Relaxed surfaces of Ba2GaNbO6 (Fm-3m)

Miller indices refer to the conventional cell with roughly a = 8.1 Å. A slab's termination, or an adsorbate's site, needn't be the most stable one. Unless it was free, the lattice is the bulk crystal's, which may come from another functional.

A (311) slab (20 Ba, 10 Ga, 10 Nb and 60 O atoms), relaxed in r2SCAN with the first 38 atoms held:
100
Lattice="9.8767 0 0 3.2922 10.9191 0 0 0 27.9574" pbc="T T F"
O 7.413 3.721 12.143
O 9.059 9.18 12.143
O 1.657 0.999 12.159
Ba 6.584 0.993 12.155
O 2.474 3.711 12.159
O 3.303 6.459 12.159
Ba 8.231 6.452 12.155
O 4.121 9.171 12.159
Nb 3.292 1.985 12.763
Nb 4.938 7.445 12.763
O 9.048 0.25 13.383
O 4.11 0.259 13.367
O 4.928 2.972 13.367
Ba 9.877 2.978 13.371
O 5.756 5.719 13.367
O 10.694 5.709 13.383
O 6.574 8.431 13.367
Ba 11.523 8.437 13.371
Ga 6.584 3.971 13.979
Ga 8.231 9.43 13.979
O 2.474 2.232 14.575
O 7.413 2.222 14.59
Ba 3.292 4.963 14.587
O 8.241 4.97 14.59
O 4.121 7.691 14.575
O 9.059 7.682 14.59
Ba 4.938 10.423 14.587
O 9.887 10.429 14.59
Nb 8.231 0.496 15.194
Nb 9.877 5.956 15.194
Ba 4.938 1.489 15.802
O 9.866 1.483 15.798
O 5.756 4.22 15.814
O 10.694 4.23 15.798
Ba 6.584 6.949 15.802
O 11.512 6.942 15.798
O 7.402 9.68 15.814
O 12.341 9.689 15.798
O 2.513 5.337 6.833
Nb 3.767 5.116 8.083
O 5.173 6.474 8.266
O 4.347 3.406 8.389
Ba 10.087 5.941 8.458
Ba 8.287 0.437 8.558
O 3.541 0.708 8.596
O 9.195 3.099 8.588
O 10.818 8.614 8.638
Ga 4.977 1.541 9.23
Ga 6.675 6.763 9.354
Ba 1.748 2.238 9.512
O 8.142 7.877 9.536
O 6.644 2.361 9.631
O 2.677 5.352 9.594
O 7.462 5.141 9.656
O 9.187 10.658 9.721
Ba 3.291 8.134 9.789
O 3.942 10.692 9.751
Nb 8.327 3.408 10.207
Nb 9.874 8.952 10.248
Ba 6.564 10.021 10.677
O 9.933 4.45 10.856
O 10.68 7.109 10.896
O 5.728 7.206 10.91
O 9.004 1.736 10.974
O 4.173 1.83 11.008
O 11.465 9.866 10.977
Ba 5.032 4.391 11.076
Ga 0.015 0.018 11.533
Ga 11.491 5.462 11.608
Ga 1.678 2.479 16.35
Ga 3.277 7.923 16.425
Ba 8.136 3.55 16.881
O 8.996 6.112 16.95
O 7.44 0.735 17.047
O 4.165 6.205 16.983
O 4.996 8.995 16.981
O 2.489 0.832 17.061
O 3.236 3.491 17.101
Ba 9.897 8.839 17.28
Nb 6.587 9.908 17.709
Nb 4.842 4.533 17.75
O 2.642 8.168 18.207
O 7.274 8.202 18.236
Ba 3.294 10.726 18.168
O 5.707 2.8 18.302
O 6.525 5.58 18.326
O 5.027 0.064 18.421
O 10.492 2.589 18.364
Ba 11.421 5.703 18.445
Ga 6.494 1.178 18.604
Ga 8.192 6.4 18.727
O 5.643 10.247 19.319
O 3.973 4.842 19.369
O 9.628 7.233 19.362
Ba 4.882 7.504 19.399
Ba 3.082 2 19.499
O 8.822 4.535 19.568
O 7.995 1.467 19.691
Nb 9.402 2.825 19.874
O 10.655 2.604 21.124

A (311) slab (10 Ba, 5 Ga, 5 Nb and 30 O atoms), relaxed in r2SCAN with the first 20 atoms held:
50
Lattice="5.7023 0 0 -2.8512 9.4562 0 0 0 27.3612" pbc="T T F"
Nb 2.851 7.737 11.547
O 0 4.293 12.167
Ba 2.851 4.298 12.155
O -1.435 9.018 12.151
O 1.435 9.018 12.151
Ga 2.851 0.86 12.763
O 1.416 2.157 13.375
O 4.286 2.157 13.375
Ba 0 6.877 13.371
O 2.851 6.883 13.359
Nb 0 3.439 13.979
Ba 0 0 14.587
O -1.416 4.72 14.583
O 1.416 4.72 14.583
O 0 9.451 14.598
Ga 2.851 6.018 15.194
O 0 2.584 15.791
Ba 2.851 2.579 15.802
O -1.416 7.315 15.806
O 1.416 7.315 15.806
Ga 0 0.328 8.079
O 1.492 1.339 8.453
O 4.21 1.339 8.453
Ba 2.851 6.002 8.527
O 0 6.149 8.593
Nb 2.851 2.5 9.256
O 1.506 3.849 9.616
O 4.196 3.849 9.616
O 2.851 8.59 9.579
Ba 0 8.46 9.65
Ga 0 5.167 10.177
O 2.851 1.706 10.925
O -1.485 6.474 10.899
O 1.485 6.474 10.899
Ba 0 1.769 11.055
Nb 0 8.6 16.479
O 1.432 0.425 16.978
O 4.27 0.425 16.978
O 2.851 5.099 16.955
Ba 0 5.174 17.206
Ga 0 1.648 17.83
O 0 7.89 18.227
O 1.497 2.835 18.313
O 4.205 2.835 18.313
Ba 2.851 7.707 18.419
Nb 2.851 4.358 18.721
O 0 0.58 19.403
O -1.519 5.372 19.436
O 1.519 5.372 19.436
Ba 2.851 0.803 19.452

A (110) slab (8 Ba, 4 Ga, 4 Nb and 24 O atoms), relaxed in r2SCAN:
40
Lattice="5.7023 0 0 0 8.0643 0 0 0 27.1863" pbc="T T F"
O 1.415 0 7.993
O 4.287 0 7.993
Nb 2.851 0 9.068
Ba 0 1.884 9.227
O 2.851 2.202 9.184
O 2.851 5.862 9.184
Ba 0 6.18 9.227
Ga 2.851 4.032 9.637
O 1.426 0 10.748
O 4.277 0 10.748
O 1.346 4.032 10.699
O 4.357 4.032 10.699
Ga 0 0 12.096
Ba 2.851 1.942 12.138
Ba 2.851 6.123 12.138
O 0 2.038 12.173
Nb 0 4.032 12.216
O 0 6.027 12.173
O 1.425 0 13.636
O 4.277 0 13.636
O 1.426 4.032 13.55
O 4.276 4.032 13.55
Nb 2.851 0 14.971
O 2.851 1.994 15.014
Ba 0 2.091 15.049
Ba 0 5.974 15.049
O 2.851 6.07 15.014
Ga 2.851 4.032 15.09
O 1.426 4.032 16.439
O 4.277 4.032 16.439
O 1.505 0 16.487
O 4.197 0 16.487
Ga 0 0 17.55
O 0 1.83 18.002
Ba 2.851 2.148 17.96
Ba 2.851 5.916 17.96
O 0 6.234 18.002
Nb 0 4.032 18.118
O 1.436 4.032 19.194
O 4.266 4.032 19.194

A (210) slab (24 Ba, 12 Ga, 12 Nb and 72 O atoms), relaxed in r2SCAN:
120
Lattice="9.8767 0 0 3.2922 14.7233 0 0 0 26.6194" pbc="T T F"
O 4.068 10.408 7.571
O 6.896 2.915 7.877
O 6.179 8.388 7.92
Ba 8.206 10.181 7.941
Ba 1.879 3.022 7.957
O 9.3 1.799 8.465
O 3.715 13.234 8.522
O 2.8 5.381 8.63
O 7.556 5.403 8.769
O 10.698 9.325 8.794
Nb 4.645 11.557 8.788
O 4.022 1.884 8.875
Nb 8.241 3.579 8.894
Ga 6.95 7.151 8.914
Ba 3.49 8.03 8.945
O 9.134 12.825 8.918
O 6.459 11.623 9.148
Ga 0.071 0.225 9.153
Ba 6.35 0.615 9.281
O 10.064 4.297 9.509
Ba 5.009 4.328 9.581
O 8.351 8.077 9.726
Ba 11.308 11.801 9.687
O 1.654 0.79 9.839
Ga 1.82 5.227 10.208
O 5.768 6.918 10.387
O 4.06 10.815 10.409
O 10.857 6.972 10.514
Nb 10.065 8.734 10.453
Nb 3.375 1.474 10.6
O 7.583 3.171 10.572
O 2.51 3.314 10.636
O 9.001 10.623 10.581
Ga 8.314 12.57 10.568
O 12.172 14.483 10.596
O 7.406 14.368 10.676
O 3.337 5.867 11.387
Ba 6.632 9.548 11.367
O 11.565 9.622 11.402
O 5.011 2.19 11.456
Ba 8.366 5.851 11.551
O 9.873 13.279 11.644
Ba 4.969 13.357 11.63
Ba 9.965 2.315 11.665
O 5.827 4.779 12.233
Nb 4.92 6.609 12.222
O 4.173 8.471 12.188
Ga 3.266 10.261 12.332
O 7.305 12.112 12.262
O 12.351 12.229 12.34
O 9.178 8.387 12.362
O 2.479 1.14 12.487
O 7.408 1.121 12.542
Ga 6.537 2.935 12.524
Nb 11.461 14.05 12.462
O 10.597 4.763 12.597
O 6.621 7.362 13.141
O 4.917 11.023 13.23
Ba 9.885 10.963 13.21
O 0.009 0.011 13.342
Ba 3.243 3.737 13.308
Ba 1.683 7.297 13.263
Ba 4.918 0.071 13.361
O 8.182 3.672 13.43
O 4.206 6.271 13.974
Ga 8.265 8.099 14.047
O 7.394 9.913 14.028
O 2.448 9.894 14.084
Nb 6.634 11.707 14.109
Ga 1.66 0.773 14.239
O 5.625 2.648 14.209
O 5.744 13.529 14.232
Nb 9.882 4.426 14.349
O 8.976 6.255 14.338
O 10.791 13.646 14.309
O 0.753 2.563 14.383
Ba 4.838 8.719 14.906
Ba 3.249 12.4 14.941
O 8.222 12.478 14.928
Ba 6.437 5.183 15.02
O 9.792 8.844 15.115
O 3.237 1.413 15.169
Ba 8.171 1.486 15.204
O 1.589 5.167 15.184
O 2.416 7.72 15.935
O 10.689 11.39 15.895
O 5.802 0.411 15.99
O 7.22 7.863 15.999
Nb 11.428 9.56 15.971
O 5.923 11.275 15.976
Ga 9.782 13.187 16.003
Nb 4.738 2.3 16.118
O 3.946 4.063 16.057
O 0.866 0.219 16.163
O 9.035 4.116 16.183
Ga 3.106 5.808 16.363
O 3.272 10.244 16.732
O 6.451 2.957 16.845
Ba 6.787 13.957 16.884
Ba 9.794 6.707 16.99
O 4.739 6.738 17.062
Ba 8.453 10.419 17.291
Ga 4.856 10.809 17.418
O 11.636 14.134 17.423
Ba 1.436 3.004 17.626
Ga 7.853 3.883 17.657
Nb 6.562 7.456 17.677
O 10.781 9.15 17.697
O 8.961 12.933 17.653
O 4.104 1.709 17.777
O 7.247 5.631 17.802
Nb 3.573 14.201 17.784
O 2.126 5.653 17.941
O 4.504 12.524 18.049
O 5.504 9.236 18.107
Ba 6.596 0.852 18.63
Ba 3.047 8.012 18.614
O 8.624 2.646 18.65
O 7.907 8.119 18.694
O 0.858 0.626 19

A (211) slab (14 Ba, 7 Ga, 7 Nb and 42 O atoms), relaxed in r2SCAN:
70
Lattice="5.7023 0 0 0 13.9677 0 0 0 27.3334" pbc="T T F"
O 0.082 10.782 7.477
O 0.077 3.806 7.554
Ba 0.071 1.526 8.292
Ba 0.082 8.249 8.599
O 2.942 1.438 8.776
O 2.931 8.308 8.896
Nb 0.082 11.808 8.946
Ga 0.081 4.835 8.954
O 1.57 12.838 9.388
O 4.295 12.834 9.389
O 1.487 5.932 9.517
O 4.377 5.934 9.517
Ga 2.932 0.213 10.129
Ba 2.931 3.523 10.255
Nb 2.932 7.067 10.302
O 0.083 10.473 10.269
O 0.081 3.52 10.371
Ba 2.933 10.489 10.474
O 1.478 1.169 11.186
O 4.39 1.167 11.188
O 1.488 8.191 11.2
O 4.375 8.191 11.2
Nb 0.081 2.328 11.959
O 2.933 5.86 12.018
O 2.933 12.761 12.042
Ba 0.081 5.851 12.086
Ga 0.082 9.24 12.084
Ba 0.082 12.888 12.086
O 1.497 3.485 12.799
O 4.369 3.485 12.799
O 1.498 10.486 12.825
O 4.369 10.487 12.825
O 0.082 1.173 13.63
Ba 2.932 1.206 13.625
Ga 2.931 4.656 13.667
O 0.082 8.139 13.704
Ba 2.932 8.106 13.708
Nb 2.933 11.64 13.667
O 1.497 5.826 14.534
O 4.369 5.827 14.534
O 1.498 12.793 14.508
O 4.369 12.793 14.509
Ga 0.082 0.072 15.249
Ba 0.081 3.461 15.247
Ba 0.082 10.392 15.248
O 2.933 3.452 15.315
O 2.933 10.519 15.292
Nb 0.081 6.984 15.374
O 1.488 1.121 16.133
O 4.375 1.12 16.133
O 1.478 8.143 16.147
O 4.39 8.145 16.145
Ba 2.933 12.791 16.859
Nb 2.932 2.245 17.032
O 0.081 5.792 16.962
Ba 2.931 5.789 17.078
O 0.083 12.807 17.064
Ga 2.932 9.098 17.205
O 1.487 3.38 17.816
O 4.377 3.378 17.817
O 1.57 10.441 17.945
O 4.295 10.446 17.944
O 2.931 1.004 18.437
Ga 0.081 4.477 18.38
Nb 0.082 11.472 18.388
O 2.942 7.874 18.557
Ba 0.082 1.062 18.734
Ba 0.071 7.786 19.041
O 0.077 5.506 19.779
O 0.082 12.498 19.857
